Relaxed structures from a DFT study of these cases:
- an As dangling bond (backed by one As, one Ga and one In) with O in place of the As near the interface of Al2O3 on As-terminated In0.5Ga0.5As(001)
- an As dangling bond (backed by one As, one Ga and one In) near the interface of Al2O3 on As-terminated In0.5Ga0.5As(001)

They can include metastable forms and reference structures, such as a clean host or a free molecule. Learned potentials proposed many of the starting structures, and made any amorphous part.

A periodic cell (Al58As55Ga24H3In24O82), relaxed in r2SCAN:
246
Lattice="11.849 0 0 0 11.7451 0 -0.5169 -0.4714 31.2563" pbc="T T T"
As 0.935 0.74 0.222
As 7.945 2.075 0.24
As 4.136 4.707 0.201
As 8.116 7.737 0.258
As 10.645 4.827 0.403
H 5.244 5.73 0.4
As 0.667 6.495 0.498
As 3.47 9.351 0.634
As 9.599 9.698 0.645
In 11.801 2.751 1.572
In 5.789 8.716 1.566
Ga 2.647 11.464 1.608
In 5.717 2.937 1.689
Ga 8.52 0.003 1.752
Ga 2.621 5.708 1.905
Ga 9.002 5.934 1.862
In 11.689 8.604 1.891
As 4.102 1.3 3.019
As 10.08 1.382 3.118
As 7.383 4.413 3.119
As 4.18 7.184 3.189
As 7.251 10.171 3.218
As 1.414 4.113 3.306
As 1.392 10.127 3.31
As 10.13 7.28 3.52
Ga 8.684 2.827 4.586
Ga 2.843 2.718 4.685
In 5.709 5.711 4.703
Ga 2.804 8.632 4.685
In 11.582 11.612 4.679
In 5.651 11.661 4.651
In 11.713 5.641 4.787
Ga 8.648 8.747 4.778
As 1.417 1.288 6.136
As 7.316 1.359 6.092
As 4.163 4.196 6.178
As 10.016 4.224 6.169
As 1.448 7.18 6.181
As 7.28 7.223 6.172
As 4.121 10.146 6.153
As 10.033 10.176 6.217
Ga 8.661 -0.091 7.617
In 11.667 2.768 7.607
Ga 2.781 5.688 7.616
Ga 8.664 5.747 7.612
In 11.665 8.657 7.634
Ga 2.754 11.578 7.635
In 5.757 2.764 7.666
In 5.713 8.698 7.658
As 4.135 1.287 9.114
As 10.05 1.33 9.082
As 1.402 4.245 9.086
As 7.321 4.288 9.113
As 4.113 7.176 9.072
As 10.041 7.193 9.092
As 1.394 10.138 9.122
As 7.324 10.18 9.103
Ga 8.713 2.814 10.538
Ga 2.755 8.62 10.549
In 5.743 -0.14 10.631
In 11.641 -0.118 10.581
Ga 2.764 2.77 10.553
In 5.671 5.727 10.577
In 11.609 5.679 10.556
Ga 8.701 8.709 10.557
As 7.364 1.398 12.038
As 1.352 7.157 11.996
As 7.303 7.21 11.976
As 4.151 10.05 12.015
As 1.358 1.39 12.056
As 4.106 4.216 12.058
As 10.07 4.186 12.076
As 10.072 10.164 12.059
Ga 2.751 -0.181 13.357
Ga 8.625 5.687 13.396
Ga 8.776 -0.007 13.51
Ga 2.639 5.644 13.463
In -0.212 8.612 13.506
In 5.776 2.824 13.566
In 5.8 8.657 13.558
In -0.171 2.825 13.702
As 4.085 1.269 14.809
As 4.106 7.013 14.85
As 9.867 7.186 14.823
As 1.392 10.164 14.878
As 7.389 10.304 14.9
As 7.325 4.379 15.064
As 10.174 1.279 15.208
As 1.347 4.376 15.232
Ga 3.129 8.9 15.986
Ga 8.751 8.825 16.343
In 5.6 -0.167 16.374
Ga 2.721 2.558 16.433
Ga 8.736 2.904 16.464
In 11.437 6.032 16.525
In 5.559 5.68 16.615
In -0.127 11.326 16.768
O 0.1 7.887 17.357
As 6.559 7.969 17.5
H 8.412 0.299 17.75
As 2.106 0.583 17.784
As 7.325 1.359 17.779
As 4.553 3.479 17.769
As 4.631 9.562 17.801
As 10.745 9.089 17.944
As 9.994 4.557 18.238
Al 3.007 3.974 19.437
O 9.687 -0.283 19.701
O 1.409 4.691 19.741
Al -0.168 3.777 19.847
O 6.869 5.911 19.812
Al 6.914 7.868 19.897
O 0.003 1.987 19.955
Al 8.624 5.72 19.965
Al 1.573 1.078 20.074
Al 7.48 1.768 20.2
O 6.947 9.654 20.155
O 4.596 0.38 20.304
O 8.751 7.497 20.407
Al 10.424 1.044 20.477
O 9.156 2.33 20.508
Al 8.381 10.672 20.478
O 2.748 2.513 20.646
O 3.823 5.187 20.551
Al 4.514 2 20.726
O 6.119 2.824 20.698
Al 5.698 10.875 20.691
Al 5.474 5.774 20.873
O 7.207 0.185 20.975
Al 2.131 5.867 21.031
O 5.457 7.546 21.079
O 1.151 -0.092 21.285
O 2.642 7.542 21.401
O 11.15 3.89 21.577
O 8.739 4.966 21.593
O 0.392 6.413 21.594
Al 9.861 8.252 21.644
O -0.294 8.915 21.846
O 9.139 9.876 21.864
Al 9.352 3.334 22
Al 4.147 8.345 22.007
O 4.761 10.062 22.023
O 10.508 0.743 22.262
O 6.243 5.154 22.4
Al 1.091 7.874 22.383
Al 0.665 10.422 22.367
O 4.425 2.677 22.479
Al 6.189 3.352 22.452
O 1.992 4.779 22.487
O 7.806 2.568 22.631
Al 0.192 5.008 22.618
Al 2.719 3.21 22.722
Al 7.936 5.915 22.91
O 9.309 7.17 22.98
O 1.953 9.418 23.027
Al 9.745 10.857 23.206
Al 11.423 1.846 23.326
O 1.249 2.43 23.296
Al 4.804 10.994 23.59
O 5.902 0.761 23.729
O 10.113 3.006 23.662
O 4.117 7.736 23.71
O 11.421 10.743 23.815
O 8.487 0.034 24.005
Al 7.487 1.491 24
O 3.546 0.528 24.114
O 1.246 7.314 24.083
O 7.106 7.08 24.213
O 6.126 3.165 24.3
O -0.395 5.181 24.308
Al 4.647 1.958 24.421
O 8.324 4.867 24.376
O 6.15 10.027 24.374
O 9.071 9.45 24.516
O 3.234 3.309 24.602
Al 8.828 7.727 24.612
Al 2.595 8.58 24.558
Al 5.411 7.197 24.774
O 3.781 9.98 24.85
Al 9.97 4.3 24.889
O -0.024 1.408 25.008
Al 7.734 10.46 24.961
Al 6.693 4.634 25.102
Al 1.536 2.399 25.199
O 5.131 5.491 25.258
Al 0.832 6.09 25.311
Al -0.122 -0.28 25.396
Al 3.031 -0.286 25.669
O 7.907 1.671 25.798
Al 3.617 4.623 25.796
O 2.492 5.908 25.929
O 1.367 10.746 25.931
O 9.583 6.978 25.954
Al 5.336 9.857 25.993
O 4.952 1.978 26.249
O 0.991 3.695 26.229
O 2.466 1.312 26.277
O 5.345 8.098 26.309
O 2.253 8.444 26.318
O 9.871 3.46 26.438
O 10.326 0.038 26.479
Al 9.538 1.669 26.591
O 7.129 10.261 26.597
O 6.83 4.094 26.748
Al 6.566 2.33 26.759
O 0.313 6.711 26.896
O 4.429 11.121 26.877
Al 10.604 7.548 27.238
O 11.16 9.249 27.263
Al 1.153 9.558 27.339
O 3.525 3.861 27.44
Al 3.512 2.042 27.528
Al 2.16 6.984 27.468
Al 1.113 3.66 27.969
Al 5.221 7.62 28.043
Al 10.638 10.822 27.99
O 3.848 6.528 28.242
Al 9.703 3.709 28.293
Al 6.768 4.847 28.343
Al 7.704 10.02 28.263
O 9.389 1.934 28.362
O 6.909 2.023 28.425
O 6.604 6.582 28.418
O 8.417 8.465 28.376
O 0.479 11.131 28.371
O 1.863 2.136 28.611
Al 4.762 11.223 28.644
O 11.363 4.104 28.678
O 1.695 5.294 28.694
O 1.786 8.445 28.657
O 9.063 11.116 28.723
O 8.476 4.913 28.755
O 10.357 6.756 28.83
O 4.715 9.159 28.777
O 4.464 1.342 28.894
Al 3.629 4.892 28.969
O 6.557 11.174 29.012
Al 8.453 6.858 29.094
Al 8.012 0.809 29.206
O 5.434 4.1 29.212
O 2.987 11.04 29.183
Al 1.564 0.463 29.347
Al -0.073 5.73 29.348
Al 3.072 9.276 29.582
Al 5.678 2.357 29.7
H 9.511 9.431 30.474

A periodic cell (Al58As55Ga24H3In24O82, charge +1, net moment 1 μB), relaxed in r2SCAN:
246
Lattice="11.849 0 0 0 11.7451 0 -0.5169 -0.4714 31.2563" pbc="T T T"
As 0.91 0.726 0.219
As 4.122 4.704 0.208
As 7.938 2.067 0.252
As 8.101 7.734 0.256
As 10.629 4.825 0.404
H 5.23 5.726 0.41
As 0.653 6.49 0.504
As 3.45 9.342 0.635
As 9.584 9.693 0.642
In 11.786 2.745 1.561
In 5.774 8.714 1.553
Ga 2.629 11.457 1.6
Ga 8.506 -0.005 1.749
In 5.701 2.93 1.685
Ga 2.604 5.704 1.907
Ga 8.985 5.931 1.858
In 11.673 8.601 1.886
As 4.082 1.295 3.01
As 10.066 1.378 3.111
As 7.366 4.408 3.111
As 4.165 7.183 3.181
As 7.232 10.165 3.21
As 1.396 4.105 3.299
As 1.376 10.123 3.304
As 10.112 7.279 3.513
Ga 8.668 2.822 4.57
In 5.632 11.656 4.634
Ga 2.827 2.713 4.671
In 5.691 5.707 4.687
Ga 2.788 8.628 4.67
In 11.566 11.609 4.663
In 11.694 5.636 4.77
Ga 8.628 8.744 4.762
As 1.4 1.283 6.122
As 7.298 1.354 6.076
As 4.102 10.144 6.139
As 4.144 4.195 6.162
As 9.997 4.221 6.155
As 1.43 7.175 6.164
As 7.261 7.218 6.158
As 10.013 10.174 6.2
Ga 8.644 -0.093 7.59
In 5.74 2.763 7.638
In 11.65 2.766 7.581
Ga 2.762 5.685 7.591
Ga 8.644 5.741 7.588
In 5.693 8.694 7.633
In 11.645 8.655 7.602
Ga 2.736 11.577 7.613
As 4.117 1.292 9.093
As 10.031 1.329 9.058
As 1.386 4.241 9.065
As 7.3 4.284 9.095
As 4.09 7.176 9.051
As 10.024 7.19 9.065
As 1.37 10.137 9.097
As 7.306 10.175 9.078
In 11.626 -0.112 10.548
Ga 2.748 2.773 10.525
Ga 8.694 2.808 10.505
In 5.645 5.722 10.545
In 11.59 5.675 10.516
Ga 2.728 8.62 10.511
Ga 8.678 8.698 10.516
In 5.731 -0.134 10.59
As 7.283 7.203 11.946
As 1.338 1.396 12.033
As 7.35 1.395 12.016
As 4.084 4.218 12.04
As 10.053 4.184 12.044
As 1.327 7.154 11.967
As 4.125 10.061 11.966
As 10.05 10.161 12.02
Ga 2.747 -0.165 13.312
Ga 2.613 5.648 13.431
Ga 8.592 5.663 13.35
Ga 8.761 -0.024 13.465
In 5.761 2.826 13.534
In 11.606 8.614 13.451
In 5.763 8.664 13.488
In -0.184 2.844 13.667
As 4.069 1.279 14.783
As 4.089 7.024 14.803
As 9.844 7.165 14.782
As 1.39 10.147 14.82
As 7.325 10.331 14.852
As 7.314 4.374 15.042
As 10.136 1.3 15.172
As 1.319 4.395 15.218
Ga 3.151 8.918 15.94
Ga 8.523 8.704 16.214
In 5.576 -0.134 16.374
Ga 2.733 2.599 16.401
Ga 8.703 2.905 16.471
In 11.365 6.004 16.524
In 0.001 -0.229 16.635
In 5.52 5.672 16.554
O -0.08 7.94 17.38
As 6.493 7.942 17.513
As 10.626 9.245 17.594
As 4.558 3.509 17.731
H 8.399 0.302 17.766
As 2.173 0.598 17.779
As 7.31 1.361 17.8
As 4.606 9.577 17.777
As 9.988 4.539 18.256
Al 3.024 3.969 19.43
O 1.421 4.685 19.737
O 9.71 11.438 19.708
O 6.89 5.935 19.827
O 0.007 1.98 19.933
Al -0.152 3.77 19.855
Al 6.923 7.871 19.909
Al 8.644 5.732 19.979
Al 1.578 1.077 20.064
O 6.954 9.656 20.148
Al 7.471 1.774 20.235
O 4.605 0.359 20.306
O 8.797 7.521 20.376
Al 10.432 1.038 20.48
O 9.158 2.325 20.506
O 3.833 5.183 20.546
Al 8.389 10.674 20.487
O 2.766 2.488 20.57
O 6.085 2.812 20.709
Al 5.713 10.869 20.72
Al 4.494 1.966 20.773
Al 5.479 5.778 20.874
O 7.217 0.181 20.99
Al 2.14 5.859 21.031
O 5.46 7.551 21.078
O 1.149 -0.099 21.266
O 2.646 7.535 21.395
O 11.157 3.881 21.579
O 8.746 4.97 21.601
O 0.394 6.406 21.588
Al 9.859 8.249 21.671
O -0.294 8.91 21.825
O 9.137 9.873 21.873
Al 9.352 3.331 22.004
Al 4.145 8.342 22.017
O 4.767 10.055 22.036
O 10.514 0.748 22.264
O 6.239 5.149 22.396
Al 1.093 7.871 22.374
Al 0.664 10.422 22.361
O 4.394 2.676 22.493
Al 6.17 3.35 22.461
O 1.996 4.785 22.495
O 7.794 2.565 22.617
Al 0.19 5.008 22.624
Al 2.723 3.245 22.824
Al 7.925 5.903 22.928
O 9.29 7.168 22.984
O 1.954 9.416 23.016
Al 9.739 10.852 23.218
Al 11.418 1.849 23.337
O 1.246 2.44 23.321
Al 4.8 10.989 23.605
O 5.896 0.764 23.718
O 10.105 3.009 23.666
O 4.111 7.727 23.714
O 11.418 10.732 23.81
O 8.483 0.037 24.007
Al 7.481 1.494 24.002
O 3.544 0.523 24.131
O 1.236 7.319 24.076
O 7.095 7.074 24.218
O 6.119 3.16 24.302
O -0.399 5.18 24.311
Al 4.647 1.944 24.447
O 8.312 4.856 24.386
O 6.148 10.035 24.387
O 9.064 9.45 24.519
O 3.235 3.309 24.637
Al 8.812 7.728 24.623
Al 2.587 8.579 24.562
Al 5.401 7.189 24.785
Al 9.964 4.3 24.902
O 3.776 9.972 24.854
O -0.035 1.39 25.012
Al 7.733 10.467 24.976
Al 6.685 4.623 25.122
Al 1.513 2.379 25.234
O 5.125 5.484 25.27
Al 0.817 6.107 25.312
Al -0.134 -0.3 25.4
Al 3.026 -0.299 25.684
O 7.896 1.665 25.802
Al 3.611 4.626 25.828
O 2.472 5.898 25.931
O 1.361 10.733 25.927
O 9.576 6.968 25.951
Al 5.336 9.85 26.006
O 2.462 1.298 26.294
O 4.949 1.967 26.264
O 0.972 3.673 26.253
O 5.339 8.091 26.316
O 2.244 8.432 26.319
O 9.861 3.452 26.445
O 10.312 0.027 26.479
Al 9.529 1.661 26.6
O 7.128 10.255 26.608
Al 6.562 2.316 26.78
O 6.82 4.08 26.763
O 0.297 6.713 26.897
O 4.424 11.111 26.886
Al 10.585 7.546 27.246
O 11.149 9.245 27.26
Al 1.142 9.547 27.34
Al 3.503 2.033 27.549
O 3.518 3.852 27.458
Al 2.145 6.973 27.478
Al 1.101 3.651 27.99
Al 10.63 10.816 27.995
Al 5.211 7.611 28.051
O 3.839 6.516 28.241
Al 9.695 3.699 28.306
Al 7.702 10.006 28.274
O 9.382 1.923 28.37
O 6.904 2.01 28.442
Al 6.759 4.839 28.358
O 6.595 6.575 28.424
O 8.422 8.452 28.366
O 0.473 11.125 28.366
O 1.858 2.128 28.627
O 11.353 4.095 28.694
O 1.681 5.294 28.699
O 1.774 8.437 28.659
O 9.058 11.106 28.733
Al 4.756 11.21 28.656
O 8.468 4.905 28.762
O 10.348 6.748 28.836
O 4.705 9.15 28.783
O 4.46 1.331 28.906
Al 3.621 4.887 28.985
O 6.552 11.158 29.024
Al 8.446 6.849 29.099
Al 8.006 0.795 29.221
O 5.427 4.091 29.226
O 2.978 11.032 29.187
Al 1.554 0.452 29.353
Al -0.085 5.725 29.358
Al 3.059 9.268 29.586
Al 5.672 2.348 29.714
H 9.498 9.425 30.472

A periodic cell (Al58As55Ga24H3In24O82, charge +2), relaxed in r2SCAN:
246
Lattice="11.849 0 0 0 11.7451 0 -0.5169 -0.4714 31.2563" pbc="T T T"
As 7.938 2.079 0.205
As 4.113 4.71 0.161
As 0.59 6.525 0.216
As 8.28 7.792 0.196
As 0.93 0.723 0.273
As 10.618 4.82 0.299
H 5.197 5.757 0.362
As 9.707 9.791 0.604
As 3.735 9.522 0.92
In 6.193 8.873 1.431
In 11.821 2.826 1.547
In 5.686 2.978 1.6
Ga 8.575 0.088 1.728
Ga 2.455 5.772 1.658
Ga 9.082 5.948 1.832
In 11.741 8.574 1.788
Ga 2.553 11.621 1.845
As 3.865 7.622 2.633
As 7.374 4.477 2.995
As 4.134 1.399 3.051
As 10.073 1.516 3.088
As 1.423 4.241 3.242
As 1.249 10.197 3.331
As 7.355 10.296 3.255
As 10.167 7.341 3.47
Ga 2.848 2.856 4.638
Ga 8.667 2.927 4.581
Ga 2.723 8.77 4.641
In 5.663 -0.015 4.666
In 11.526 0.041 4.701
In 5.9 5.791 4.694
In 11.718 5.711 4.776
Ga 8.749 8.848 4.762
As 1.438 1.415 6.093
As 7.316 1.455 6.07
As 10.011 4.308 6.146
As 4.164 4.396 6.065
As 1.457 7.266 6.138
As 4.107 10.21 6.106
As 7.323 7.385 6.151
As 10.061 10.283 6.23
Ga 2.757 -0.068 7.6
Ga 8.655 0.002 7.624
In 5.756 2.909 7.609
In 11.667 2.854 7.605
Ga 2.785 5.815 7.61
Ga 8.677 5.826 7.612
In 11.698 8.753 7.632
In 5.695 8.8 7.66
As 4.139 1.407 9.046
As 1.411 4.344 9.049
As 10.055 1.411 9.069
As 7.318 4.383 9.091
As 4.124 7.263 9.067
As 10.052 7.288 9.06
As 1.413 10.242 9.101
As 7.318 10.271 9.086
Ga 2.762 2.856 10.531
Ga 8.71 2.891 10.53
In 11.608 5.762 10.545
Ga 2.76 8.712 10.544
Ga 8.7 8.788 10.549
In 5.734 -0.03 10.604
In 11.64 -0.044 10.583
In 5.668 5.803 10.587
As 1.363 1.47 12.031
As 7.362 1.474 12.022
As 4.104 4.281 12.043
As 1.354 7.24 11.973
As 7.311 7.282 11.96
As 4.16 10.14 11.986
As 10.073 10.227 12.047
As 10.071 4.262 12.052
Ga 2.749 -0.109 13.341
Ga 2.632 5.714 13.448
Ga 8.622 5.749 13.393
Ga 8.768 0.053 13.503
In -0.218 8.668 13.511
In 5.802 8.729 13.542
In 5.77 2.885 13.569
In -0.176 2.892 13.691
As 4.08 1.323 14.8
As 4.11 7.076 14.821
As 9.864 7.235 14.823
As 1.396 10.228 14.857
As 7.385 10.358 14.893
As 7.325 4.433 15.057
As 10.172 1.333 15.186
As 1.344 4.437 15.213
Ga 3.128 8.956 15.974
Ga 8.741 8.873 16.347
In 5.585 -0.124 16.371
Ga 2.712 2.614 16.423
Ga 8.735 2.946 16.462
In 11.423 6.064 16.532
In 5.537 5.724 16.602
In -0.133 11.37 16.754
O 0.094 7.93 17.327
As 6.552 7.994 17.501
H 8.406 0.324 17.722
As 2.102 0.628 17.768
As 7.322 1.386 17.761
As 4.539 3.523 17.758
As 4.63 9.595 17.798
As 10.748 9.13 17.934
As 9.999 4.552 18.24
Al 2.99 3.957 19.45
O 9.646 11.429 19.695
O 1.388 4.661 19.778
O 6.84 5.885 19.822
Al -0.185 3.742 19.871
Al 6.884 7.83 19.905
O -0.017 1.949 19.971
Al 8.6 5.687 19.962
Al 1.559 1.046 20.077
Al 7.457 1.737 20.188
O 6.912 9.61 20.179
O 4.547 0.331 20.316
O 8.735 7.463 20.393
Al 10.397 1.005 20.468
O 9.136 2.294 20.51
Al 8.345 10.635 20.477
O 3.799 5.146 20.589
Al 4.492 1.948 20.747
O 2.736 2.488 20.668
O 6.087 2.783 20.704
Al 5.658 10.828 20.692
Al 5.45 5.735 20.89
O 7.168 0.153 20.956
Al 2.104 5.821 21.077
O 5.426 7.503 21.105
O 1.151 -0.14 21.281
O 2.601 7.492 21.457
O 11.136 3.842 21.608
O 8.713 4.918 21.586
Al 9.84 8.21 21.633
O 0.362 6.356 21.669
O -0.312 8.866 21.851
O 9.119 9.835 21.857
Al 9.334 3.292 22.003
Al 4.112 8.294 22.037
O 4.723 10.012 22.035
O 10.493 0.688 22.256
O 6.221 5.104 22.419
Al 1.047 7.821 22.444
Al 0.661 10.37 22.357
O 4.41 2.605 22.503
Al 6.168 3.301 22.458
O 1.983 4.733 22.534
O 7.786 2.525 22.635
Al 2.702 3.153 22.708
Al 0.183 4.939 22.677
Al 7.914 5.858 22.908
O 9.267 7.124 22.963
O 1.927 9.368 23.067
Al 9.746 10.828 23.175
Al 11.411 1.794 23.315
O 1.236 2.377 23.292
Al 4.779 10.932 23.595
O 5.891 0.692 23.734
O 10.096 2.948 23.672
O 4.075 7.688 23.752
O 11.408 10.683 23.808
O 8.473 -0.029 23.986
Al 7.48 1.429 23.984
O 3.527 0.452 24.141
O 1.154 7.314 24.184
O 6.101 3.107 24.317
O 7.083 7.012 24.254
Al 4.63 1.887 24.414
O 8.301 4.815 24.38
O 11.439 5.121 24.375
O 6.116 9.952 24.381
O 9.054 9.392 24.529
O 3.215 3.227 24.616
Al 8.817 7.672 24.596
Al 2.554 8.536 24.604
Al 5.384 7.154 24.797
Al 9.938 4.239 24.896
O 3.761 9.916 24.894
Al 7.71 10.401 24.929
O -0.023 1.331 24.99
Al 6.652 4.6 25.086
Al 1.534 2.316 25.198
O 5.079 5.447 25.272
Al -0.12 -0.354 25.384
Al 0.728 6.093 25.416
Al 3.008 -0.365 25.699
O 7.928 1.614 25.777
Al 3.56 4.563 25.784
O 9.651 6.939 25.903
O 2.409 5.834 25.969
Al 5.317 9.809 26.007
O 1.348 10.65 25.964
O 4.959 1.836 26.244
O 2.45 1.223 26.305
O 0.994 3.566 26.275
O 9.851 3.409 26.449
O 5.338 8.054 26.353
O 2.235 8.355 26.389
O 10.373 0.004 26.515
Al 9.551 1.621 26.581
O 7.115 10.244 26.583
Al 6.569 2.263 26.708
O 6.797 4.035 26.732
O 4.36 10.978 26.98
O 0.254 6.62 27.132
Al 10.362 7.655 27.315
O 11.175 9.232 27.331
O 3.573 3.761 27.412
Al 1.163 9.477 27.401
Al 3.544 1.944 27.51
Al 2.21 6.895 27.51
Al 1.122 3.529 28.001
Al 10.707 10.831 28.027
Al 5.223 7.549 28.067
O 3.88 6.433 28.247
O 8.54 8.377 28.171
Al 7.763 9.952 28.203
Al 9.704 3.652 28.298
Al 6.755 4.776 28.324
O 6.911 1.908 28.372
O 9.404 1.869 28.37
O 6.623 6.531 28.436
O 0.563 11.058 28.449
O 11.369 4.074 28.632
O 1.91 2.041 28.669
O 8.451 4.835 28.746
O 1.763 5.173 28.659
O 9.096 11.048 28.726
Al 4.778 11.109 28.724
O 10.249 6.701 28.821
O 1.82 8.353 28.753
O 4.469 1.233 28.905
Al 3.64 4.78 28.932
Al -0.036 5.8 28.937
O 4.719 9.017 28.927
Al 8.428 6.783 29.039
O 6.59 11.036 29.038
Al 8.036 0.744 29.181
O 5.446 4.01 29.209
Al 1.64 0.387 29.436
O 3.059 10.911 29.449
Al 5.703 2.265 29.646
Al 3.091 9.125 29.705
H 9.597 9.517 30.427

A periodic cell (Al58As55Ga24H3In24O82), relaxed in r2SCAN:
246
Lattice="11.849 0 0 0 11.7451 0 -0.5169 -0.4714 31.2563" pbc="T T T"
As 0.946 0.766 0.226
As 7.917 2.065 0.208
As 4.143 4.733 0.207
As 8.119 7.758 0.261
As 10.683 4.898 0.42
H 5.252 5.762 0.362
As 0.708 6.559 0.5
As 3.481 9.389 0.637
As 9.601 9.725 0.642
In -0.025 2.798 1.568
In 5.801 8.752 1.575
Ga 2.665 11.507 1.614
In 5.733 2.986 1.698
Ga 8.524 0.037 1.756
Ga 2.646 5.757 1.917
Ga 9.024 5.991 1.882
In 11.705 8.662 1.898
As 4.116 1.353 3.039
As 10.09 1.435 3.115
As 7.404 4.463 3.13
As 4.196 7.235 3.21
As 7.256 10.219 3.232
As 1.43 4.164 3.318
As 1.408 10.183 3.327
As 10.153 7.343 3.541
Ga 8.707 2.884 4.603
In 11.598 -0.064 4.691
In 5.67 -0.024 4.676
Ga 2.861 2.781 4.709
In 5.735 5.77 4.723
Ga 2.82 8.689 4.709
In 11.743 5.703 4.809
Ga 8.665 8.817 4.8
As 7.333 1.43 6.12
As 1.426 1.359 6.162
As 4.18 4.267 6.206
As 10.036 4.293 6.189
As 1.472 7.242 6.219
As 7.294 7.295 6.197
As 4.133 10.21 6.18
As 10.043 10.261 6.244
In 11.687 2.849 7.643
Ga 8.69 5.827 7.635
Ga 2.764 -0.097 7.662
Ga 8.677 -0.002 7.663
In 5.779 2.844 7.698
Ga 2.817 5.763 7.67
In 11.675 8.733 7.651
In 5.724 8.768 7.694
As 4.147 1.367 9.137
As 10.062 1.439 9.139
As 1.418 4.327 9.134
As 7.342 4.383 9.142
As 4.147 7.251 9.146
As 10.051 7.283 9.123
As 1.4 10.208 9.148
As 7.33 10.261 9.143
In 11.653 -0.04 10.608
Ga 2.789 2.848 10.594
Ga 8.733 2.954 10.603
In 11.638 5.794 10.593
Ga 2.748 8.695 10.599
Ga 8.706 8.795 10.602
In 5.742 -0.056 10.669
In 5.748 5.827 10.66
As 1.387 1.439 12.084
As 7.375 1.499 12.056
As 4.14 4.311 12.087
As 1.345 7.26 12.08
As 7.36 7.331 12.104
As 4.137 10.136 12.052
As 10.069 10.257 12.098
As 10.076 4.378 12.158
Ga 2.739 -0.137 13.446
Ga 8.754 0.083 13.533
Ga 2.696 5.74 13.512
In -0.151 2.925 13.646
In 5.813 2.928 13.597
Ga 8.732 5.92 13.611
In 5.732 8.735 13.62
In -0.219 8.762 13.589
As 4.114 1.345 14.812
As 4.052 7.168 14.939
As 7.293 10.439 14.908
As 1.43 10.188 15.012
As 7.356 4.51 15.099
As 10.152 1.444 15.157
As 1.384 4.401 15.183
As 10.015 7.429 15.201
Ga 2.775 2.675 16.391
In 5.487 -0.131 16.452
Ga 8.782 3.063 16.487
Ga 2.646 8.527 16.47
Ga 8.567 9.107 16.495
In -0.076 -0.114 16.638
In 5.52 5.763 16.581
In 0.026 6.207 16.659
O 1.419 7.534 17.374
As 6.515 8.024 17.563
H 8.405 0.396 17.661
As 7.318 1.463 17.693
As 4.6 3.549 17.746
As 2.158 0.698 17.763
As 4.613 9.621 17.969
As 10.119 4.653 18.194
As 10.367 9.889 18.165
Al 3.013 3.918 19.414
O 9.664 11.315 19.592
O 1.411 4.619 19.724
Al -0.163 3.705 19.813
O 6.897 5.834 19.804
O -0.016 1.903 19.905
Al 8.664 5.659 19.943
Al 6.918 7.765 19.919
Al 1.59 1.037 20.068
Al 7.423 1.733 20.106
O 6.933 9.518 20.231
O 4.469 0.325 20.341
Al 10.419 0.956 20.418
O 8.781 7.431 20.382
O 9.133 2.211 20.452
Al 8.289 10.589 20.476
Al 5.528 10.707 20.458
O 3.817 5.111 20.557
O 2.736 2.479 20.671
O 6.075 2.769 20.683
O 7.119 0.121 20.772
Al 4.485 1.931 20.782
Al 5.48 5.673 20.848
Al 2.118 5.806 21.001
O 5.452 7.434 21.076
O 1.113 -0.162 21.235
O 2.621 7.474 21.386
O 11.148 3.791 21.545
O 8.755 4.883 21.567
O 0.362 6.349 21.563
Al 9.851 8.192 21.631
O -0.313 8.853 21.824
O 9.149 9.841 21.82
Al 9.343 3.235 21.952
Al 4.139 8.254 21.979
O 4.71 9.972 21.955
O 10.489 0.66 22.194
Al 0.65 10.358 22.341
Al 6.189 3.281 22.441
O 6.256 5.074 22.382
Al 1.073 7.805 22.362
O 4.418 2.627 22.499
O 1.967 4.729 22.471
O 7.796 2.483 22.588
Al 0.169 4.939 22.582
Al 2.701 3.166 22.701
Al 7.939 5.831 22.886
O 9.281 7.113 22.959
O 1.919 9.354 23.014
Al 9.728 10.781 23.197
Al 11.415 1.763 23.276
O 1.238 2.362 23.26
Al 4.789 10.925 23.512
O 10.097 2.912 23.62
O 5.89 0.699 23.7
O 4.096 7.664 23.691
O 11.406 10.698 23.79
O 8.47 -0.023 23.969
Al 7.469 1.437 23.983
O 3.532 0.465 24.072
O 1.224 7.243 24.06
O 7.089 6.988 24.21
O 6.142 3.095 24.29
O 8.327 4.791 24.349
O 11.432 5.107 24.273
O 6.127 9.956 24.322
Al 4.63 1.894 24.394
Al 2.575 8.514 24.535
O 9.044 9.391 24.469
O 3.207 3.255 24.583
Al 8.8 7.665 24.595
Al 9.964 4.204 24.847
Al 5.388 7.128 24.756
O 3.762 9.919 24.81
Al 7.703 10.404 24.918
O -0.038 1.349 24.97
Al 6.689 4.588 25.077
Al 1.516 2.347 25.17
O 5.113 5.421 25.234
Al 0.813 6.014 25.285
Al -0.132 -0.332 25.376
Al 3.019 -0.344 25.63
O 7.891 1.604 25.78
Al 3.598 4.564 25.777
O 2.475 5.851 25.909
O 9.555 6.942 25.944
Al 5.309 9.798 25.945
O 1.353 10.695 25.917
O 2.451 1.257 26.24
O 4.931 1.931 26.222
O 0.963 3.644 26.201
O 5.325 8.04 26.286
O 2.233 8.39 26.297
O 9.859 3.391 26.408
O 10.315 -0.018 26.455
Al 9.517 1.604 26.576
O 7.106 10.203 26.555
Al 6.548 2.285 26.727
O 6.825 4.05 26.726
O 4.413 11.063 26.839
O 0.295 6.652 26.863
Al 10.596 7.491 27.219
O 11.147 9.195 27.244
Al 1.14 9.508 27.323
O 3.499 3.809 27.422
Al 2.135 6.93 27.447
Al 3.486 1.99 27.5
Al 1.087 3.616 27.945
Al 5.2 7.571 28.023
Al 10.616 10.765 27.968
O 3.827 6.477 28.219
Al 7.678 9.974 28.227
O 9.367 1.885 28.343
Al 9.681 3.66 28.257
Al 6.75 4.797 28.327
O 6.887 1.974 28.392
O 6.583 6.534 28.414
O 8.391 8.423 28.362
O 0.45 11.081 28.366
O 1.837 2.086 28.576
O 1.771 8.395 28.642
Al 4.739 11.17 28.608
O 11.336 4.052 28.663
O 8.46 4.861 28.743
O 1.668 5.24 28.683
O 9.037 11.072 28.688
O 10.339 6.709 28.815
O 4.693 9.11 28.756
O 4.44 1.291 28.865
Al 3.605 4.845 28.952
O 6.534 11.129 28.977
Al 8.436 6.819 29.083
O 2.96 10.993 29.14
Al 7.987 0.763 29.18
O 5.41 4.046 29.186
Al 1.542 0.421 29.324
Al -0.109 5.671 29.368
Al 3.052 9.234 29.566
Al 5.659 2.304 29.668
H 9.508 9.459 30.469
